Relaxed structures: Im-3m Na(110) on I4/mcm Nb5Ge3(101)

9 cells of Na(110) on 2 of Nb5Ge3(101), with [1-12] along [010]; the film is strained by +4.7% and −0.8% in the plane and −1.1% along its normal. The learned potential PET-MAD placed the film on the substrate, for up to three pairs of terminations. DFT then relaxed up to 6 Å on each side of the interface, with the rest of the substrate held and the rest of the film rigid, and the same atoms of each slab alone.

The interface (Ge36Na36Nb60), relaxed in r2SCAN+rVV10:
132
Lattice="-6.7682 7.5797 0 -8.4885 -7.5797 0 0 0 38.4" pbc="T T F"
Nb -12.063 -0.847 7.59
Nb -4.435 -0.847 7.59
Ge -7.657 -4.516 7.849
Ge -11.466 -3.402 7.805
Ge -3.838 -3.402 7.805
Ge -6.796 3.063 7.849
Nb -14.583 0.431 7.939
Nb -6.955 0.431 7.939
Nb -9.069 -2.197 8.086
Nb -8.209 5.383 8.086
Ge -9.816 0.34 8.324
Ge -2.188 0.34 8.324
Nb -12.068 1.901 8.351
Nb -4.44 1.901 8.351
Nb -6.239 -2.51 8.894
Nb -5.379 5.07 8.894
Nb -9.852 -4.927 9.427
Nb -8.992 2.652 9.427
Ge -13.028 -0.2 10.037
Ge -5.4 -0.2 10.037
Nb -10.851 -1.801 10.105
Nb -3.223 -1.801 10.105
Nb -8.025 -0.319 10.228
Nb -0.397 -0.319 10.228
Ge -4.607 -4.072 10.321
Ge -3.746 3.507 10.321
Nb -7.09 -5.264 10.502
Nb -6.23 2.315 10.502
Ge -8.476 -2.975 10.736
Ge -7.616 4.604 10.736
Nb -10.834 0.957 11.057
Nb -3.206 0.957 11.057
Nb -6.057 -2.365 11.826
Nb -5.197 5.215 11.826
Ge -9.309 -6.047 12.196
Ge -8.449 1.533 12.196
Nb -10.659 -3.74 12.47
Nb -9.799 3.84 12.47
Ge -5.478 -4.892 12.597
Nb -8.862 -1.102 12.597
Nb -1.234 -1.102 12.597
Ge -4.618 2.688 12.597
Nb -13.667 0.386 12.724
Nb -6.038 0.386 12.724
Ge -11.531 -1.232 12.984
Ge -3.903 -1.232 12.984
Nb -7.925 -4.05 13.394
Nb -7.065 3.53 13.394
Nb -10.659 1.079 14.088
Nb -3.031 1.079 14.088
Ge -7.053 -1.74 14.497
Ge -6.193 5.84 14.497
Nb -4.918 -3.358 14.757
Nb -4.058 4.222 14.757
Ge -6.338 -5.66 14.884
Nb -9.722 -1.87 14.884
Nb -2.094 -1.87 14.884
Ge -5.478 1.92 14.884
Nb -8.789 -6.792 14.988
Nb -7.93 0.786 14.992
Ge -10.153 -4.5 15.305
Ge -9.29 3.083 15.301
Nb -12.514 -0.603 15.645
Nb -4.888 -0.603 15.658
Nb -7.745 -3.925 16.404
Nb -6.882 3.651 16.408
Ge -10.115 0.006 16.741
Ge -2.482 0.005 16.747
Nb -11.503 2.313 17.003
Nb -3.871 2.298 17.016
Ge -13.979 1.11 17.169
Ge -6.351 1.108 17.176
Nb -10.549 -2.649 17.258
Nb -9.704 4.934 17.257
Nb -6.869 6.449 17.336
Nb -7.741 -1.128 17.353
Ge -4.696 4.835 17.442
Ge -5.576 -2.73 17.461
Nb -8.742 1.976 18.033
Nb -9.589 -5.607 18.052
Nb -12.354 -0.431 18.578
Nb -4.738 -0.423 18.618
Nb -6.542 -4.859 19.133
Nb -5.659 2.707 19.146
Ge -7.928 4.25 19.147
Ge -8.795 -3.322 19.175
Nb -9.526 -0.767 19.41
Nb -1.854 -0.782 19.39
Nb -11.647 -3.345 19.564
Nb -4.034 -3.325 19.564
Ge -14.726 0.421 19.732
Ge -7.143 0.452 19.725
Ge -10.926 1.593 19.683
Ge -3.263 1.571 19.729
Nb -6.595 -2.11 19.948
Nb -5.705 5.443 19.895
Na -8.766 2.285 21.49
Na -9.427 -5.674 21.673
Na -12.248 -0.226 21.797
Na -3.958 -0.724 21.87
Na -5.572 -4.228 22.303
Na -9.32 -2.361 22.254
Na -4.54 3.096 22.287
Na -7.736 5.236 22.329
Na -6.895 0.124 22.654
Na -12.997 -2.133 24.923
Na -10.036 0.362 24.92
Na -3.578 -3.176 25.015
Na -0.976 -0.453 25.097
Na -7.189 2.788 25.105
Na -6.686 -5.785 25.158
Na -10.019 -4.174 25.164
Na -6.953 -1.895 25.173
Na -4.222 0.877 25.187
Na -9.609 -6.164 27.974
Na -6.779 -3.637 27.974
Na -9.979 -1.953 27.974
Na -3.95 -1.111 27.974
Na -13.178 -0.268 27.974
Na -7.149 0.574 27.974
Na -10.348 2.258 27.974
Na -4.32 3.1 27.974
Na -7.519 4.785 27.974
Na -6.598 -5.742 30.896
Na -9.798 -4.058 30.896
Na -3.769 -3.216 30.896
Na -12.997 -2.374 30.896
Na -6.968 -1.531 30.896
Na -0.94 -0.689 30.896
Na -10.167 0.153 30.896
Na -4.139 0.995 30.896
Na -7.338 2.68 30.896

The strained slab of Im-3m Na(110) alone (Na36), relaxed in r2SCAN+rVV10:
36
Lattice="-6.7682 7.5797 0 -8.4885 -7.5797 0 0 0 22.4" pbc="T T F"
Na -9.604 -6.154 6.843
Na -6.774 -3.621 6.845
Na -3.944 -1.11 6.843
Na -13.16 -0.239 6.842
Na -7.138 0.587 6.84
Na -10.325 2.287 6.845
Na -4.315 3.116 6.844
Na -7.5 4.805 6.836
Na -9.973 -1.924 6.857
Na -6.594 -5.725 9.716
Na -9.807 -4.046 9.715
Na -3.763 -3.199 9.724
Na -13.001 -2.352 9.708
Na -6.972 -1.519 9.717
Na -0.937 -0.676 9.714
Na -10.168 0.179 9.716
Na -4.138 1.004 9.713
Na -7.329 2.698 9.709
Na -9.604 -6.147 12.642
Na -6.775 -3.62 12.642
Na -9.974 -1.936 12.642
Na -3.945 -1.094 12.642
Na -13.173 -0.252 12.642
Na -7.145 0.59 12.642
Na -10.344 2.275 12.642
Na -4.315 3.117 12.642
Na -7.514 4.801 12.642
Na -6.594 -5.726 15.564
Na -9.793 -4.041 15.564
Na -3.765 -3.199 15.564
Na -12.992 -2.357 15.564
Na -6.964 -1.515 15.564
Na -0.935 -0.672 15.564
Na -10.163 0.17 15.564
Na -4.134 1.012 15.564
Na -7.333 2.696 15.564

The interface (Ge36Na36Nb60), relaxed in r2SCAN+rVV10:
132
Lattice="-6.7682 7.5797 0 -8.4885 -7.5797 0 0 0 38.4" pbc="T T F"
Nb -9.974 -5.21 7.332
Nb -9.114 2.37 7.332
Nb -12.062 -0.783 7.994
Nb -4.434 -0.783 7.994
Ge -7.578 -4.507 8.124
Ge -11.51 -3.319 8.076
Ge -3.881 -3.319 8.076
Ge -6.718 3.072 8.124
Nb -14.622 0.473 8.402
Nb -6.994 0.473 8.402
Nb -9.032 -2.282 8.512
Nb -8.172 5.298 8.512
Ge -9.773 0.276 8.826
Ge -2.144 0.276 8.826
Nb -11.982 1.92 8.767
Nb -4.354 1.92 8.767
Nb -6.218 -2.502 9.321
Nb -5.357 5.077 9.321
Nb -9.828 -4.914 9.924
Nb -8.968 2.666 9.924
Ge -13.003 -0.195 10.47
Ge -5.375 -0.195 10.47
Nb -10.843 -1.835 10.562
Nb -3.214 -1.835 10.562
Nb -8.002 -0.326 10.727
Nb -0.373 -0.326 10.727
Ge -4.602 -4.079 10.758
Ge -3.742 3.501 10.758
Nb -7.069 -5.258 10.918
Nb -6.209 2.322 10.918
Ge -8.436 -2.963 11.187
Ge -7.576 4.616 11.187
Nb -10.824 0.94 11.529
Nb -3.196 0.94 11.529
Nb -6.04 -2.358 12.277
Nb -5.18 5.221 12.277
Ge -9.292 -6.044 12.659
Ge -8.432 1.535 12.659
Nb -10.659 -3.74 12.919
Nb -9.799 3.84 12.919
Ge -5.478 -4.892 13.046
Nb -8.862 -1.102 13.046
Nb -1.234 -1.102 13.046
Ge -4.618 2.688 13.046
Nb -13.667 0.386 13.173
Nb -6.038 0.386 13.173
Ge -11.531 -1.232 13.433
Ge -3.903 -1.232 13.433
Nb -7.925 -4.05 13.842
Nb -7.065 3.53 13.842
Nb -10.659 1.079 14.537
Nb -3.031 1.079 14.537
Ge -7.053 -1.74 14.946
Ge -6.193 5.84 14.946
Nb -4.911 -3.361 15.188
Nb -4.053 4.22 15.189
Ge -6.349 -5.661 15.346
Nb -9.73 -1.885 15.34
Ge -5.492 1.918 15.346
Nb -8.87 5.689 15.342
Nb -8.789 -6.808 15.459
Nb -7.93 0.772 15.458
Ge -10.153 -4.507 15.736
Ge -9.293 3.071 15.744
Nb -12.528 -0.612 16.122
Nb -4.901 -0.613 16.121
Nb -7.757 -3.911 16.849
Nb -6.897 3.67 16.854
Ge -10.116 0.021 17.176
Ge -2.488 0.015 17.169
Nb -11.531 2.31 17.492
Nb -3.904 2.308 17.483
Ge -13.998 1.107 17.648
Ge -6.373 1.109 17.648
Nb -10.595 -2.643 17.66
Nb -9.731 4.93 17.673
Nb -7.777 -1.165 17.788
Nb -6.916 6.413 17.785
Ge -5.591 -2.73 17.913
Ge -4.731 4.853 17.921
Nb -9.627 -5.58 18.463
Nb -8.764 2.003 18.48
Nb -4.707 -0.437 19.043
Nb -12.331 -0.431 19.063
Nb -6.556 -4.81 19.549
Ge -8.78 -3.247 19.523
Nb -5.711 2.767 19.546
Ge -7.927 4.344 19.566
Nb -9.652 -0.663 19.816
Nb -2.041 -0.639 19.811
Nb -11.557 -3.229 19.965
Nb -3.956 -3.232 19.985
Ge -14.773 0.397 20.075
Ge -7.145 0.364 20.092
Ge -10.951 1.676 20.19
Ge -3.329 1.69 20.174
Na -5.984 5.498 21.4
Na -7.11 -2.158 21.607
Na -9.303 -5.318 21.911
Na -8.392 2.249 21.92
Na -4.882 0.057 22.181
Na -11.751 -0.498 22.324
Na -5.121 -4.563 22.781
Na -2.294 -1.921 22.777
Na -4.178 3.192 22.785
Na -8.531 -0.399 24.639
Na -6.069 6.277 25.174
Na -7.968 -4.544 25.259
Na -5.282 -1.938 25.332
Na -2.467 0.678 25.283
Na -11.17 -2.843 25.385
Na -5.904 2.063 25.429
Na -9.028 3.642 25.48
Na -11.685 1.127 25.615
Na -8.014 -6.727 28.232
Na -5.184 -4.2 28.232
Na -8.384 -2.516 28.232
Na -2.355 -1.673 28.232
Na -11.583 -0.831 28.232
Na -5.554 0.011 28.232
Na -8.753 1.695 28.232
Na -2.725 2.537 28.232
Na -5.924 4.222 28.232
Na -8.203 -4.621 31.154
Na -11.402 -2.937 31.154
Na -5.373 -2.094 31.154
Na -8.573 -0.41 31.154
Na -2.544 0.432 31.154
Na -11.772 1.274 31.154
Na -5.743 2.117 31.154
Na -8.942 3.801 31.154
Na -6.113 6.328 31.154

The interface (Ge36Na36Nb60), relaxed in r2SCAN+rVV10:
132
Lattice="-6.7682 7.5797 0 -8.4885 -7.5797 0 0 0 38.4" pbc="T T F"
Ge -7.611 -4.575 7.563
Ge -6.751 3.004 7.563
Nb -8.044 -7.163 7.824
Ge -11.478 -3.338 7.765
Ge -3.849 -3.338 7.765
Nb -7.184 0.417 7.824
Nb -8.957 -2.252 7.91
Nb -8.096 5.327 7.91
Nb -12.051 1.926 8.144
Nb -4.422 1.926 8.144
Ge -9.916 0.264 8.317
Ge -2.287 0.264 8.317
Nb -6.306 -2.516 8.695
Nb -5.446 5.063 8.695
Nb -9.787 -4.966 9.186
Nb -8.927 2.614 9.186
Ge -12.987 -0.217 9.746
Ge -5.359 -0.217 9.746
Nb -10.813 -1.802 9.98
Nb -3.185 -1.802 9.98
Ge -4.578 -4.073 10.12
Nb -7.988 -0.312 10.086
Nb -0.36 -0.312 10.086
Ge -3.718 3.506 10.12
Nb -7.04 -5.264 10.277
Nb -6.18 2.316 10.277
Ge -8.463 -3.002 10.55
Ge -7.602 4.577 10.55
Nb -10.834 0.959 10.871
Nb -3.206 0.959 10.871
Nb -6.047 -2.366 11.611
Nb -5.187 5.213 11.611
Ge -9.3 -6.034 12.014
Ge -8.44 1.545 12.014
Nb -10.648 -3.734 12.27
Nb -9.788 3.845 12.27
Nb -8.864 -1.088 12.392
Nb -1.236 -1.088 12.392
Ge -12.23 2.689 12.408
Ge -4.602 2.689 12.408
Nb -13.667 0.386 12.527
Nb -6.038 0.386 12.527
Ge -11.531 -1.232 12.787
Ge -3.903 -1.232 12.787
Nb -7.925 -4.05 13.196
Nb -7.065 3.53 13.196
Nb -10.659 1.079 13.891
Nb -3.031 1.079 13.891
Ge -7.053 -1.74 14.3
Ge -6.193 5.84 14.3
Nb -4.918 -3.358 14.56
Nb -4.058 4.222 14.56
Ge -6.338 -5.66 14.687
Nb -9.722 -1.87 14.687
Nb -2.094 -1.87 14.687
Ge -5.478 1.92 14.687
Nb -8.786 -6.811 14.814
Nb -7.926 0.768 14.814
Ge -10.144 -4.491 15.084
Ge -9.285 3.091 15.082
Nb -12.535 -0.607 15.466
Nb -4.897 -0.612 15.459
Nb -7.736 -3.905 16.17
Nb -6.874 3.674 16.165
Ge -10.128 -0.013 16.55
Ge -2.494 -0.01 16.558
Nb -11.508 2.3 16.789
Nb -3.877 2.298 16.784
Nb -10.575 -2.635 17.042
Nb -2.953 -2.633 17.044
Ge -13.97 1.123 16.993
Ge -6.33 1.106 16.976
Nb -7.728 -1.139 17.145
Nb -6.866 6.451 17.159
Ge -5.579 -2.776 17.319
Ge -4.716 4.813 17.302
Nb -9.601 -5.61 17.799
Nb -8.733 1.966 17.766
Nb -12.355 -0.451 18.404
Nb -4.712 -0.466 18.405
Ge -8.777 -3.22 18.898
Ge -7.913 4.361 18.874
Nb -6.613 -4.875 19.007
Nb -5.764 2.7 18.967
Nb -1.88 -0.658 19.237
Nb -9.504 -0.642 19.22
Nb -11.601 -3.406 19.413
Nb -3.969 -3.394 19.449
Ge -7.023 0.345 19.558
Ge -14.684 0.374 19.61
Ge -3.39 1.546 19.595
Ge -10.994 1.566 19.584
Nb -5.647 5.373 19.845
Nb -6.515 -2.208 19.862
Nb -9.498 -5.314 20.412
Nb -8.554 2.225 20.351
Na -12.125 -0.392 21.635
Na -4.095 -0.729 21.761
Na -9.73 -2.468 22.071
Na -4.66 2.967 22.087
Na -8.097 4.766 22.122
Na -6.868 -4.176 22.374
Na -7.473 0.066 22.53
Na -10.718 2.475 22.538
Na -8.533 -7.459 22.564
Na -10.21 -4.747 24.612
Na -4.864 5.178 24.808
Na -7.77 2.607 24.941
Na -10.437 -0.07 25.084
Na -4.239 -3.187 25.151
Na -7.499 -2.017 25.217
Na -4.752 0.69 25.169
Na -6.808 -6.049 25.278
Na -1.503 -0.952 25.345
Na -7.235 -3.892 27.983
Na -10.434 -2.207 27.983
Na -4.406 -1.365 27.983
Na -13.634 -0.523 27.983
Na -7.605 0.319 27.983
Na -1.576 1.161 27.983
Na -10.804 2.004 27.983
Na -4.775 2.846 27.983
Na -7.975 4.53 27.983
Na -7.054 -5.997 30.906
Na -10.253 -4.313 30.906
Na -4.225 -3.47 30.906
Na -7.424 -1.786 30.906
Na -1.395 -0.944 30.906
Na -10.623 -0.102 30.906
Na -4.594 0.74 30.906
Na -7.794 2.425 30.906
Na -4.964 4.951 30.906
